Relaxed structures from a DFT study of a free-standing 0.61 nm thick (111) film of CoSi2 (Fm-3m); 6 atomic layers, both faces Si-terminated and cut 0.77 Å above the next Co layer, with 8.2 N atoms/nm² adsorbed in an ordered layer on the top face

They can include metastable forms, forms that only their symmetry keeps from distorting, and reference structures, such as a clean host or a free molecule. Many lattices were held, and may come from another functional.

A film (2 Co, 1 N and 4 Si atoms), relaxed in PBEsol:
7
Lattice="3.757 0 0 1.8785 3.2536 0 0 0 19.6" pbc="T T F"
Si 1.973 3.245 7.538
Co 3.858 2.163 8.209
Si 1.967 1.086 8.996
Si 3.713 2.23 10.484
Co 1.906 1.149 11.289
Si 5.466 3.173 12.245
N 4.475 1.375 12.725

A film (2 Co, 1 N and 4 Si atoms), relaxed in PBEsol:
7
Lattice="3.757 0 0 1.8785 3.2536 0 0 0 19.6" pbc="T T F"
Si 3.695 0.018 7.614
Co 3.693 2.178 8.285
Si 1.828 1.1 9.068
Si 3.835 2.27 10.56
Co 1.922 1.122 11.359
Si 3.777 0.273 12.303
N 2.73 2.035 12.783

A film (2 Co, 1 N and 4 Si atoms), relaxed in r2SCAN:
7
Lattice="3.757 0 0 1.8785 3.2536 0 0 0 19.6" pbc="T T F"
Si 3.738 0.01 7.579
Co 3.739 2.17 8.248
Si 1.867 1.091 9.06
Si 3.837 2.254 10.515
Co 1.934 1.108 11.355
Si 3.754 0.3 12.356
N 2.611 2.064 12.861
